Relaxed surfaces of Mg2AlSbN4 (I-4)

Miller indices refer to the conventional cell with roughly a = 4.7 Å, c = 9.0 Å. A slab's termination, or an adsorbate's site, needn't be the most stable one. Unless it was free, the lattice is the bulk crystal's, which may come from another functional.

A (001) slab (6 Al, 12 Mg, 24 N and 6 Sb atoms), relaxed in r2SCAN with the first 16 atoms held:
48
Lattice="4.7284 0 0 0 9.4569 0 0 0 26.6755" pbc="T T F"
N 3.505 1.057 11.669
N 1.223 3.672 11.669
N 3.505 5.785 11.669
N 1.223 8.4 11.669
Al 2.364 0 12.753
Mg 0 2.364 12.753
Al 2.364 4.728 12.753
Mg 0 7.093 12.753
N 1.308 1.141 13.837
N 3.421 3.587 13.837
N 1.308 5.869 13.837
N 3.421 8.316 13.837
Mg 0 0 15.007
Sb 2.364 2.364 15.007
Mg 0 4.728 15.007
Sb 2.364 7.093 15.007
N 2.847 1.926 7.403
N 1.881 2.803 7.403
N 2.848 6.654 7.403
N 1.881 7.531 7.403
Mg 2.364 0 8.124
Mg 2.364 4.728 8.123
Al 0 2.364 8.206
Al 0 7.093 8.206
N 0.989 1.16 9.274
N 3.739 3.569 9.274
N 0.99 5.888 9.274
N 3.739 8.297 9.274
Mg 2.364 2.364 10.443
Mg 2.364 7.093 10.443
Sb 0 0 10.529
Sb 0 4.728 10.529
N 3.577 1.29 16.157
N 1.125 3.409 16.16
N 3.604 6.048 16.16
N 1.151 8.167 16.157
Mg 2.364 4.728 17.234
Mg 2.364 0 17.303
Al 4.694 2.353 17.26
Al 0.034 7.104 17.26
N 1.032 1.214 18.344
N 3.643 3.502 18.299
N 1.086 5.955 18.299
N 3.696 8.243 18.344
Mg 2.181 2.569 19.313
Mg 2.548 6.888 19.313
Sb 0 0 19.634
Sb 0 4.728 19.615

A (110) slab (8 Al, 16 Mg, 32 N and 8 Sb atoms), relaxed in r2SCAN:
64
Lattice="6.687 0 0 0 9.0171 0 0 0 27.694" pbc="T T F"
Sb 0.285 4.042 7.015
Mg 5.147 8.845 7.694
N 0.322 5.756 7.886
N 3.44 0.666 8.163
N 6.4 2.852 8.517
N 3.384 7.975 8.617
Mg 1.836 1.92 8.777
Al 1.539 6.994 8.753
N 3.307 3.407 8.898
Mg 5.33 6.579 8.922
N 0.036 8.21 8.851
Al 4.661 2.168 9.005
Mg 0.041 4.47 10.332
N 1.729 5.85 10.308
Sb 3.282 4.598 10.456
Mg 3.337 9.011 10.475
Sb 6.634 0.159 10.609
N 4.995 1.239 10.583
N 4.982 5.641 10.636
N 1.616 1.2 10.693
N 3.186 3.476 12.115
N 6.553 7.893 12.123
Al 1.685 2.34 12.192
Mg 4.972 2.4 12.248
N 0.124 3.418 12.199
Mg 1.651 6.821 12.162
Al 5.014 6.789 12.169
N 3.454 7.865 12.249
N 1.747 1.245 13.736
N 5.083 5.734 13.726
Mg 0.009 0.095 13.848
Sb 3.341 0.051 13.85
Sb 0.003 4.56 13.844
Mg 3.335 4.604 13.846
N 4.947 1.226 13.968
N 1.596 5.753 13.958
N 6.576 3.356 15.445
Mg 5.059 6.908 15.446
Mg 1.692 2.313 15.532
Al 5.017 2.28 15.525
Al 1.659 6.849 15.502
N 3.219 7.926 15.495
N 3.478 3.384 15.571
N 0.157 7.985 15.579
N 1.727 5.708 17.001
N 5.048 1.133 17.058
Sb 3.396 4.667 17.085
N 5.035 5.747 17.111
Sb 0.062 0.09 17.238
Mg 0.007 4.503 17.219
N 1.615 1.341 17.386
Mg 3.302 8.978 17.362
Al 5.37 6.676 18.689
Mg 4.701 2.07 18.772
N 3.308 3.701 18.843
N 0.037 7.916 18.796
Al 1.804 2.485 18.941
Mg 1.508 6.429 18.917
N 6.647 3.467 19.077
N 3.631 7.361 19.177
N 6.59 5.174 19.531
N 3.021 1.248 19.808
Mg 4.883 4.337 20
Sb 3.059 8.551 20.679

A (112) slab (4 Al, 8 Mg, 16 N and 4 Sb atoms), relaxed in r2SCAN with the first 16 atoms held:
32
Lattice="5.613 0 0 0 6.687 0 0 0 23.1684" pbc="T T F"
N 0.76 1.731 9.846
N 3.601 6.569 9.944
N 3.53 3.461 10.039
N 0.62 4.956 10.035
Mg 1.63 0 10.637
Mg 4.436 1.672 10.637
Sb 1.63 3.344 10.637
Al 4.436 5.015 10.637
N 4.381 5.075 12.531
N 1.609 3.226 12.629
N 1.538 0.118 12.725
N 4.241 1.612 12.72
Sb 5.251 0 13.323
Al 2.445 1.672 13.323
Mg 5.251 3.344 13.323
Mg 2.445 5.015 13.323
N 2.823 5.024 7.358
N 5.575 0.078 7.451
N 2.661 1.59 7.477
N 0.058 3.18 7.684
Mg 3.656 3.285 7.829
Mg 0.863 5.015 7.758
Al 0.892 1.575 7.913
Sb 3.684 6.677 7.891
N 2.442 1.747 15.264
N 5.243 6.573 15.434
N 5.143 3.444 15.526
N 2.28 4.93 15.495
Al 0.48 4.975 15.737
Mg 0.506 1.688 15.811
Mg 3.245 6.668 15.826
Sb 3.244 3.299 16.352

A (102) slab (7 Al, 14 Mg, 28 N and 7 Sb atoms), relaxed in r2SCAN with the first 24 atoms held:
56
Lattice="4.7284 0 0 0 13.0667 0 0 0 24.2862" pbc="T T F"
N 3.421 4.589 10.423
N 3.587 7.976 10.427
Mg 0 2.956 10.482
Mg 0 6.222 10.482
Al 0 9.489 10.482
N 3.672 11.063 10.48
Sb 0 12.756 10.482
N 3.505 1.261 10.6
Al 2.364 1.245 12.114
N 1.308 2.819 12.111
Sb 2.364 4.511 12.114
Mg 2.364 7.778 12.114
N 1.057 9.412 12.054
Mg 2.364 11.045 12.114
N 1.223 12.799 12.059
N 1.141 6.084 12.232
N 3.421 1.167 13.686
Mg 0 2.8 13.745
N 3.587 4.554 13.69
Al 0 6.067 13.745
N 3.672 7.641 13.743
Sb 0 9.334 13.745
Mg 0 12.6 13.745
N 3.505 10.906 13.863
N 3.729 1.414 7.23
N 3.48 7.991 7.179
N 3.662 11.387 7.226
Sb 4.68 3.105 7.281
Mg 4.595 6.363 7.332
Mg 4.573 9.652 7.312
N 3.525 4.664 7.359
Al 4.55 12.874 7.462
Mg 2.368 1.419 8.829
N 1.257 3.155 8.804
Al 2.361 4.685 8.837
N 1.311 6.238 8.816
Sb 2.394 7.947 8.795
Mg 2.351 11.188 8.754
N 1.098 12.877 8.812
N 1.145 9.506 8.953
N 1.112 5.992 15.301
N 1.222 9.368 15.344
Sb 2.374 1.051 15.401
Mg 2.37 4.38 15.398
Mg 2.376 7.657 15.402
Al 2.381 10.881 15.442
N 1.29 12.466 15.403
N 1.198 2.679 15.503
Al 4.562 2.684 16.716
N 3.645 1.16 16.91
Sb 4.665 5.957 16.924
Mg 4.599 9.265 16.942
N 3.459 10.839 16.902
Mg 4.578 12.436 16.899
N 3.721 4.249 17.013
N 3.588 7.522 17.134

A (114) slab (6 Al, 12 Mg, 24 N and 6 Sb atoms), relaxed in r2SCAN with the first 16 atoms held:
48
Lattice="6.687 0 0 3.3435 8.0649 0 0 0 24.6303" pbc="T T F"
Sb 3.344 5.041 10.898
Mg 6.687 5.041 10.898
N 6.805 7.131 10.901
N 3.226 7.032 10.967
N 1.612 1.712 11.731
Mg 5.015 7.687 11.833
Al 8.359 7.687 11.833
N 5.075 1.517 11.863
Mg 3.344 2.269 12.767
Sb 6.687 2.269 12.767
N 6.569 4.259 12.836
N 3.461 4.358 12.77
N 8.299 7.005 13.6
Al 5.015 4.915 13.702
Mg 8.359 4.915 13.702
N 5.075 6.809 13.732
Sb 7.065 2.516 7.184
Mg 3.437 2.54 7.328
N 6.526 4.356 7.277
N 3.461 4.471 7.32
Mg 8.369 5.299 7.796
N 8.299 7.308 8.002
Al 5.011 5.11 8.104
N 5.042 6.954 8.252
Mg 3.335 7.797 8.932
N 6.818 1.821 9.048
Sb 6.683 7.731 8.973
N 3.217 1.683 9.106
Mg 5.032 2.364 9.942
N 4.962 4.434 9.927
Al 1.682 2.398 9.964
N 8.421 4.284 10.004
N 6.77 1.525 14.571
Mg 3.356 7.506 14.588
Sb 6.683 7.607 14.597
N 3.179 1.506 14.89
N 4.976 4.249 15.499
Al 1.497 2.162 15.592
Mg 5.084 2.2 15.573
N 1.722 4.02 15.659
Mg 6.721 4.895 16.284
N 3.316 6.558 16.608
N 6.873 6.975 16.632
Sb 3.384 4.527 16.767
Al 8.586 7.543 17.121
N 6.01 1.183 17.183
N 0.686 1.258 17.153
Mg 4.977 7.532 17.266

A (123) slab (6 Al, 12 Mg, 24 N and 6 Sb atoms), relaxed in r2SCAN with the first 18 atoms held:
48
Lattice="5.613 0 0 -1.9916 10.3838 0 0 0 24.3987" pbc="T T F"
N 2.64 3.217 10.321
Mg 2.445 10.158 10.619
N 5.272 1.682 10.826
Sb -0.362 8.543 11.051
N 0.508 10.305 11.399
Al 2.445 6.928 11.484
N 3.351 8.584 11.659
Mg -0.362 5.313 11.916
N 0.648 7.142 12.05
Mg 2.445 3.699 12.348
N 3.28 5.607 12.556
Sb -0.362 2.084 12.781
N 0.508 3.846 13.129
Al 2.445 0.469 13.213
N 3.351 2.125 13.389
Mg 3.26 9.238 13.646
N 0.648 0.682 13.78
Mg 0.453 7.623 14.078
Sb 3.665 0.698 7.276
Mg 0.792 2.48 7.317
N 1.574 4.338 7.341
N 4.537 2.307 8.016
N 1.742 0.75 8.096
Al -1.203 9.62 8.325
N 2.612 9.617 8.509
Mg 1.64 7.875 8.607
Mg 4.401 6.192 9.021
N -0.357 8.112 9.024
Sb 1.629 4.591 9.258
Al 4.414 2.981 9.729
N 2.489 6.387 9.663
N -0.28 4.659 9.936
Mg 1.651 1.431 10.178
N 1.269 9.492 14.256
Sb 3.276 5.935 14.534
Al 0.413 4.361 14.943
N -1.477 7.721 14.856
N 1.345 6.01 15.075
Mg 3.281 2.791 15.499
N 4.287 4.616 15.536
N 1.278 2.979 15.752
Mg 0.442 1.178 16.028
Sb 1.183 9.915 16.27
N 4.095 1.212 16.455
Al 3.82 8.56 16.464
Mg 1.237 6.733 16.89
N -0.674 9.87 16.871
N 2.169 8.401 17.166

A (213) slab (6 Al, 12 Mg, 24 N and 6 Sb atoms), relaxed in r2SCAN with the first 18 atoms held:
48
Lattice="5.613 0 0 1.9916 10.3838 0 0 0 24.5814" pbc="T T F"
Al 6.428 7.38 10.503
N 0.76 0.488 10.619
Mg 3.621 8.995 10.936
N 3.53 2.109 11.254
Mg 4.436 0.226 11.368
N 6.233 3.554 11.636
Sb 1.63 1.841 11.801
N 3.601 5.136 11.965
Al 4.436 3.455 12.233
N 6.373 6.948 12.348
Mg 1.63 5.07 12.665
N 3.53 8.568 12.983
Mg 4.436 6.685 13.098
N 6.233 10.013 13.365
Sb 1.63 8.3 13.53
N 1.609 1.212 13.694
Al 4.436 9.915 13.962
N 4.381 3.023 14.078
N 4.875 8.136 7.249
Mg 5.584 6.415 7.71
N 1.94 9.885 7.836
Mg 3.006 8.245 7.954
N 2.644 0.898 8.294
Sb 5.681 9.622 8.286
Al 0.856 0.834 8.716
N 2.767 4.425 8.836
N 5.635 2.46 8.876
Mg 3.596 2.537 9.061
Mg 0.898 4.115 9.618
N 5.543 5.952 9.622
N 2.607 7.459 9.875
Sb 3.587 5.705 10.038
N 5.6 9.037 10.275
Mg 5.226 1.157 14.392
N 1.536 4.629 14.709
Mg 2.495 2.707 14.904
N 4.261 6.077 15.167
Sb 5.248 4.309 15.349
Al 2.463 6.005 15.386
N 1.633 7.647 15.506
N 4.427 9.431 15.811
Mg 5.252 7.636 15.955
Mg 2.503 9.343 16.347
N 5.105 0.672 16.511
N 2.219 1.977 16.788
Al 0.468 2.125 17.1
N 5.316 3.751 17.179
Sb 3.216 0.348 17.291

A (213) slab (12 Al, 24 Mg, 48 N and 12 Sb atoms), relaxed in r2SCAN with the first 36 atoms held:
96
Lattice="10.5731 0 0 -2.1146 11.0251 0 0 0 24.8116" pbc="T T F"
N 2.736 4.305 10.619
N 1.679 9.818 10.619
Mg 1.057 3.06 10.734
Mg 0 8.573 10.734
N 4.664 1.923 11.001
N 3.607 7.436 11.001
Sb 3.172 0.608 11.166
Sb 2.115 6.121 11.166
N 5.722 4.806 11.33
N 4.665 10.318 11.33
Al 4.229 3.669 11.598
Al 3.172 9.181 11.598
N 8.024 2.425 11.714
N 6.966 7.937 11.714
Mg 6.344 1.217 12.031
Mg 5.287 6.729 12.031
N 10.137 0.01 12.348
N 9.08 5.522 12.348
Mg 7.401 4.277 12.463
Mg 6.344 9.79 12.463
N 0.435 3.14 12.731
N -0.622 8.652 12.731
Sb 9.516 1.825 12.896
Sb 8.458 7.338 12.896
N 2.55 0.51 13.06
N 1.493 6.022 13.06
Al 0 4.886 13.328
Al -1.057 10.398 13.328
N 3.794 3.641 13.443
N 2.737 9.154 13.443
Mg 2.115 2.434 13.76
Mg 1.057 7.946 13.76
N 5.908 1.226 14.078
N 4.851 6.739 14.078
Mg 3.172 5.494 14.193
Mg 2.115 11.006 14.193
N -0.606 7.279 7.153
Mg 8.303 6.267 7.453
N 0.332 10.502 7.53
N 1.284 4.929 7.591
Sb 0.256 3.314 7.761
Sb -0.895 9.073 7.841
N 3.447 2.39 8.026
Al 0.952 6.635 8.148
N 2.347 7.79 8.182
Al 2.284 1.112 8.319
Mg 3.189 4.361 8.321
N 4.83 5.521 8.272
Mg 2.161 9.766 8.442
N 3.708 11.002 8.405
Mg 5.311 1.896 8.766
Mg 4.254 7.377 8.817
N 6.96 3.106 8.922
N 5.898 8.594 8.931
N 8.882 0.696 9.344
N 7.789 6.185 9.333
Sb 6.249 4.858 9.393
Sb 5.3 10.421 9.368
N -0.621 3.535 9.56
N -1.712 9.071 9.632
Al 8.43 2.415 9.78
Al 7.327 7.942 9.848
N 1.604 1.147 10.057
N 0.55 6.69 10.054
Mg 8.379 11.007 10.249
Mg 9.487 5.436 10.262
N 5.719 9.857 14.393
N 6.788 4.404 14.524
Sb 4.25 8.549 14.543
Sb 5.311 3.072 14.614
N 7.846 7.309 14.834
N 8.904 1.741 14.874
Al 7.459 0.57 14.974
N -0.4 4.842 15.232
Al 6.357 6.177 15.181
N -1.445 10.352 15.214
Mg 8.502 3.703 15.286
Mg 7.394 9.267 15.44
Mg 0.075 1.17 15.732
Mg -1.029 6.699 15.732
N 1.615 2.466 15.911
N 0.562 7.967 15.903
N 3.579 0.068 16.265
N 2.565 5.544 16.296
Al 3.239 1.849 16.426
Al 2.163 7.303 16.424
N 4.635 2.978 16.497
N 3.527 8.509 16.518
Sb -0.117 9.785 16.648
Sb 0.962 4.281 16.668
N 5.193 10.896 16.857
Mg 4.461 4.945 17.01
N 5.938 6.259 16.955
Mg 3.192 10.452 17.022
N 6.026 9.976 17.151
Mg 5.297 8.002 17.485
